Relaxed structures: Fm-3m K2PdCl6(111) on Pnnm InS(101)

3 cells of K2PdCl6(111) on 2 of InS(101), with [11-2] along [10-1]; the film is strained by +4.9% and +1.5% in the plane and −2.1% along its normal. The learned potential PET-MAD placed the film on the substrate, for up to three pairs of terminations. DFT then relaxed up to 6 Å on each side of the interface, with the rest of the substrate held and the rest of the film rigid, and the same atoms of each slab alone.

The interface (72 Cl, 64 In, 24 K, 12 Pd and 64 S atoms), relaxed in r2SCAN+rVV10:
236
Lattice="-11.9627 0 0 -5.9813 -10.6999 0 0 0 56" pbc="T T F"
S -14.357 -9.143 6.74
S -8.375 -9.143 6.74
S -11.367 -6.906 6.698
S -5.385 -6.906 6.698
S -11.225 -3.674 6.809
S -5.244 -3.674 6.809
S -8.235 -1.667 6.812
S -2.253 -1.667 6.812
In -8.689 -4.14 6.947
In -2.707 -4.14 6.947
In -11.679 -1.205 6.941
In -5.698 -1.205 6.941
In -16.811 -9.239 7.11
In -10.829 -9.239 7.11
In -13.811 -6.802 7.106
In -7.83 -6.802 7.106
In -11.528 -4.137 9.338
In -5.547 -4.137 9.338
In -8.534 -1.213 9.346
In -2.552 -1.213 9.346
S -11.201 -9.131 9.706
S -5.22 -9.131 9.706
S -14.188 -6.91 9.706
S -8.207 -6.91 9.706
S -8.094 -3.692 9.714
S -2.113 -3.692 9.714
S -11.085 -1.656 9.711
S -5.103 -1.656 9.711
In -13.738 -9.341 9.997
In -7.757 -9.341 9.997
In -10.74 -6.7 10.008
In -4.759 -6.7 10.008
In -8.283 -4.075 12.271
In -2.302 -4.075 12.271
In -11.274 -1.275 12.271
In -5.293 -1.275 12.271
S -13.908 -9.064 12.586
S -7.926 -9.064 12.586
S -10.917 -6.986 12.586
S -4.936 -6.986 12.586
S -10.79 -3.714 12.697
S -4.809 -3.714 12.697
S -7.8 -1.636 12.697
S -1.818 -1.636 12.697
In -16.415 -9.425 13.012
In -10.434 -9.425 13.012
In -13.424 -6.625 13.012
In -7.443 -6.625 13.012
In -10.898 -4.075 15.238
In -4.916 -4.075 15.238
In -7.907 -1.275 15.238
In -1.925 -1.275 15.238
S -16.522 -9.064 15.553
S -10.541 -9.064 15.553
S -13.531 -6.986 15.553
S -7.55 -6.986 15.553
S -13.405 -3.714 15.664
S -7.423 -3.714 15.664
S -10.414 -1.636 15.664
S -4.432 -1.636 15.664
In -13.048 -9.425 15.979
In -7.066 -9.425 15.979
In -10.057 -6.625 15.979
In -4.076 -6.625 15.979
In -13.512 -4.075 18.205
In -7.53 -4.075 18.205
In -10.521 -1.275 18.205
In -4.54 -1.275 18.205
S -13.155 -9.064 18.519
S -7.174 -9.064 18.519
S -10.165 -6.986 18.519
S -4.183 -6.986 18.519
S -10.037 -3.714 18.631
S -4.056 -3.714 18.631
S -7.047 -1.636 18.631
S -1.065 -1.636 18.631
In -15.662 -9.425 18.946
In -9.681 -9.425 18.946
In -12.671 -6.625 18.946
In -6.69 -6.625 18.946
In -10.145 -4.075 21.172
In -4.163 -4.075 21.172
In -7.154 -1.275 21.172
In -1.173 -1.275 21.172
S -15.77 -9.064 21.486
S -9.788 -9.064 21.486
S -12.779 -6.986 21.486
S -6.797 -6.986 21.486
S -12.652 -3.714 21.598
S -6.67 -3.714 21.598
S -9.661 -1.636 21.598
S -3.68 -1.636 21.598
In -12.295 -9.425 21.913
In -6.314 -9.425 21.913
In -15.286 -6.625 21.913
In -9.305 -6.625 21.913
In -12.833 -3.991 24.188
In -9.83 -1.326 24.227
In -3.854 -1.323 24.202
In -6.768 -3.998 24.266
S -12.519 -9.06 24.418
S -9.482 -6.988 24.442
S -9.355 -3.797 24.363
S -3.421 -3.781 24.439
S -6.412 -1.513 24.377
S -6.5 -9.098 24.463
S -15.492 -6.959 24.46
S -12.379 -1.558 24.47
In -12.029 -6.601 24.651
In -15.077 -9.406 24.848
In -9.047 -9.447 24.837
In -6.094 -6.653 24.849
In -9.729 -3.992 26.866
In -3.809 -3.946 27.036
In -6.787 -1.399 26.982
S -6.306 -3.816 27.074
In -12.74 -1.412 27.081
S -12.202 -6.96 27.154
S -9.261 -1.602 27.269
S -3.288 -1.571 27.305
In -11.953 -9.429 27.38
S -9.389 -9.085 27.374
S -15.263 -8.938 27.406
S -6.375 -7.059 27.413
In -14.638 -6.475 27.426
S -12.18 -3.79 27.353
In -5.846 -9.521 27.594
In -8.939 -6.621 27.583
Cl -12.611 -9.201 29.984
Cl -13.701 -5.933 30.043
Cl -10.221 -6.658 30.051
Cl -7.274 -9.108 30.191
Cl -4.301 -3.649 30.224
Cl -7.246 -1.978 30.168
Cl -1.002 -1.781 30.2
Cl -16.282 -10.476 30.252
Cl -7.224 -5.32 30.329
K -3.98 -0.36 30.343
K -10.219 -3.431 30.501
K -4.576 -7.151 30.684
Pd -12.208 -7.273 31.336
Pd -6.247 -3.583 31.553
Pd -0.245 -0.021 31.577
Cl -10.889 -8.648 32.681
Cl -14.078 -7.747 32.718
Cl -11.699 -5.421 32.706
Cl -5.296 -1.864 32.838
Cl -8.152 -3.546 32.926
Cl -11.138 -1.601 32.922
Cl -2.162 -0.234 32.891
Cl -5.499 -9.008 32.99
K -8.219 -6.989 32.984
Cl -5.281 -5.176 32.981
K -2.334 -3.551 32.977
K -8.138 -0.183 32.962
Cl -15.137 -9.063 35.685
Cl -9.158 -8.828 35.682
K -12.207 -7.164 35.667
Cl -6.302 -7.164 35.681
Cl -9.155 -5.496 35.685
Cl -3.177 -5.262 35.682
Cl -12.283 -3.597 35.681
K -6.225 -3.597 35.667
Cl -3.174 -1.929 35.685
Cl -9.158 -1.695 35.682
Cl -6.302 -0.03 35.681
K -0.244 -0.03 35.667
Pd -8.211 -7.163 37.006
Pd -2.23 -3.597 37.006
Pd -8.211 -0.03 37.006
Cl -13.244 -9.064 38.328
Cl -7.27 -8.833 38.326
Cl -10.121 -7.157 38.329
K -4.216 -7.163 38.344
Cl -7.263 -5.498 38.328
Cl -13.251 -5.266 38.326
K -10.197 -3.596 38.344
Cl -4.14 -3.59 38.329
Cl -1.282 -1.931 38.328
Cl -7.27 -1.7 38.326
Cl -10.121 -0.024 38.329
K -4.216 -0.029 38.344
Cl -11.149 -9.063 41.121
Cl -5.171 -8.828 41.119
Cl -14.277 -7.164 41.117
K -8.219 -7.164 41.103
Cl -5.168 -5.496 41.121
Cl -11.152 -5.262 41.119
Cl -8.295 -3.597 41.117
K -2.238 -3.597 41.103
Cl -11.149 -1.929 41.121
Cl -5.171 -1.695 41.119
K -8.219 -0.03 41.103
Cl -2.314 -0.03 41.117
Pd -4.223 -7.163 42.443
Pd -10.205 -3.597 42.443
Pd -4.223 -0.03 42.443
Cl -9.257 -9.064 43.765
Cl -15.245 -8.833 43.763
K -12.191 -7.163 43.781
Cl -6.133 -7.157 43.766
Cl -3.275 -5.498 43.765
Cl -9.264 -5.266 43.763
Cl -12.115 -3.59 43.766
K -6.209 -3.596 43.781
Cl -9.257 -1.931 43.765
Cl -3.282 -1.7 43.763
Cl -6.133 -0.024 43.766
K -0.228 -0.029 43.781
K -4.208 -7.166 46.543
K -10.189 -3.599 46.543
K -4.208 -0.032 46.543
Cl -7.132 -9.085 46.59
Cl -13.12 -8.806 46.589
Cl -10.284 -7.166 46.568
Cl -13.114 -5.518 46.59
Cl -7.138 -5.24 46.589
Cl -4.303 -3.599 46.568
Cl -7.132 -1.951 46.59
Cl -1.157 -1.673 46.589
Cl -10.284 -0.033 46.568
Pd -12.165 -7.164 47.94
Pd -6.184 -3.598 47.94
Pd -0.203 -0.031 47.94
K -8.167 -7.16 48.978
K -2.186 -3.594 48.978
K -8.167 -0.027 48.978
Cl -5.213 -9.066 49.239
Cl -11.204 -8.833 49.242
Cl -11.195 -5.5 49.239
Cl -5.223 -5.267 49.242
Cl -5.213 -1.933 49.239
Cl -11.204 -1.7 49.242
Cl -14.072 -7.159 49.268
Cl -8.09 -3.592 49.268
Cl -2.109 -0.025 49.268

The strained slab of Fm-3m K2PdCl6(111) alone (72 Cl, 24 K and 12 Pd atoms), relaxed in r2SCAN+rVV10:
108
Lattice="-11.9627 0 0 -5.9813 -10.6999 0 0 0 33.6" pbc="T T F"
Cl -16.324 -10.604 7.276
Cl -7.324 -9.091 7.329
Cl -13.133 -8.864 7.274
Cl -10.345 -7.036 7.277
Cl -13.309 -5.524 7.329
Cl -7.149 -5.295 7.269
Cl -4.363 -3.464 7.275
Cl -7.328 -1.956 7.332
Cl -1.169 -1.73 7.271
K -4.28 -7.213 7.55
K -10.264 -3.64 7.551
K -4.287 -0.071 7.553
Pd -12.252 -7.165 8.598
Pd -6.27 -3.599 8.597
Pd -0.288 -0.033 8.598
Cl -11.212 -8.785 9.921
K -8.247 -7.147 9.949
Cl -5.228 -5.221 9.916
K -2.268 -3.581 9.948
Cl -11.213 -1.655 9.92
Cl -5.398 -9.059 9.973
Cl -14.134 -7.289 9.974
Cl -11.381 -5.49 9.972
Cl -8.152 -3.727 9.972
Cl -5.4 -1.925 9.974
Cl -2.172 -0.157 9.971
K -8.25 -0.013 9.951
K -12.227 -7.175 12.747
K -6.246 -3.608 12.747
K -0.264 -0.042 12.747
Cl -15.157 -9.074 12.765
Cl -9.179 -8.84 12.762
Cl -6.322 -7.175 12.761
Cl -9.176 -5.507 12.765
Cl -3.198 -5.273 12.762
Cl -12.303 -3.608 12.761
Cl -3.195 -1.941 12.765
Cl -9.179 -1.706 12.762
Cl -6.322 -0.042 12.761
Pd -8.231 -7.175 14.086
Pd -2.25 -3.608 14.086
Pd -8.231 -0.041 14.086
Cl -13.265 -9.075 15.408
Cl -7.29 -8.844 15.406
Cl -10.141 -7.168 15.409
K -4.236 -7.174 15.425
Cl -7.283 -5.509 15.408
Cl -13.272 -5.278 15.406
K -10.217 -3.607 15.425
Cl -4.16 -3.602 15.409
Cl -1.302 -1.942 15.408
Cl -7.29 -1.711 15.406
Cl -10.141 -0.035 15.409
K -4.236 -0.041 15.425
Cl -11.17 -9.074 18.201
Cl -5.191 -8.84 18.199
Cl -14.297 -7.175 18.198
K -8.239 -7.175 18.183
Cl -5.188 -5.507 18.201
Cl -11.173 -5.273 18.199
Cl -8.316 -3.608 18.198
K -2.258 -3.608 18.183
Cl -11.17 -1.941 18.201
Cl -5.191 -1.706 18.199
K -8.239 -0.042 18.183
Cl -2.334 -0.042 18.198
Pd -4.244 -7.175 19.523
Pd -10.225 -3.608 19.523
Pd -4.244 -0.041 19.523
Cl -9.277 -9.075 20.845
Cl -15.265 -8.844 20.843
Cl -6.154 -7.168 20.846
Cl -3.296 -5.509 20.845
Cl -9.284 -5.278 20.843
Cl -12.135 -3.602 20.846
Cl -9.277 -1.942 20.845
Cl -3.303 -1.711 20.843
Cl -6.154 -0.035 20.846
K -12.211 -7.174 20.861
K -6.23 -3.607 20.861
K -0.248 -0.041 20.861
Cl -10.305 -7.177 23.648
K -4.228 -7.177 23.623
K -10.209 -3.61 23.623
Cl -4.324 -3.611 23.648
Cl -10.305 -0.044 23.648
K -4.228 -0.044 23.623
Cl -7.153 -9.096 23.67
Cl -13.14 -8.818 23.669
Cl -13.134 -5.529 23.67
Cl -7.159 -5.251 23.669
Cl -7.153 -1.963 23.67
Cl -1.178 -1.684 23.669
Pd -12.186 -7.176 25.02
Pd -6.205 -3.609 25.02
Pd -0.223 -0.042 25.02
K -8.188 -7.171 26.058
K -2.207 -3.605 26.058
K -8.188 -0.038 26.058
Cl -5.234 -9.078 26.319
Cl -11.225 -8.845 26.322
Cl -14.092 -7.17 26.348
Cl -11.215 -5.511 26.319
Cl -5.243 -5.278 26.322
Cl -8.111 -3.603 26.348
Cl -5.234 -1.944 26.319
Cl -11.224 -1.711 26.322
Cl -2.129 -0.037 26.348
